Relaxed surfaces of TiN (Fm-3m)

Miller indices refer to the conventional cell with roughly a = 4.2 Å. A slab's termination, or an adsorbate's site, needn't be the most stable one. Unless it was free, the lattice is the bulk crystal's, which may come from another functional.

A (100) slab with CO added as an adsorbate (CN16OTi16), relaxed in RPBE with the first 16 atoms held:
34
Lattice="6.0443 0 0 0 6.0443 0 0 0 21.111" pbc="T T F"
N 1.511 1.511 6.053
N 4.533 1.511 6.053
N 1.511 4.533 6.053
N 4.533 4.533 6.053
Ti 0 0 6.231
Ti 3.022 0 6.231
Ti 0 3.022 6.231
Ti 3.022 3.022 6.231
N 0 0 8.212
N 3.022 0 8.212
N 0 3.022 8.212
N 3.022 3.022 8.212
Ti 1.511 1.511 8.281
Ti 4.533 1.511 8.281
Ti 1.511 4.533 8.281
Ti 4.533 4.533 8.281
N 1.511 1.511 10.409
N 4.533 1.511 10.4
Ti 0.022 3.044 10.367
Ti 3 3.044 10.367
N 1.511 4.533 10.387
N 4.533 4.533 10.409
Ti 0.022 6.022 10.368
Ti 3 6.022 10.368
Ti 1.511 1.511 12.398
Ti 4.533 1.511 12.379
Ti 4.533 4.533 12.398
N 3.042 0.019 12.545
N 6.025 0.02 12.545
N 3.041 3.003 12.545
N 6.025 3.003 12.545
Ti 1.511 4.534 12.531
C 1.509 4.541 14.713
O 1.507 4.548 15.869
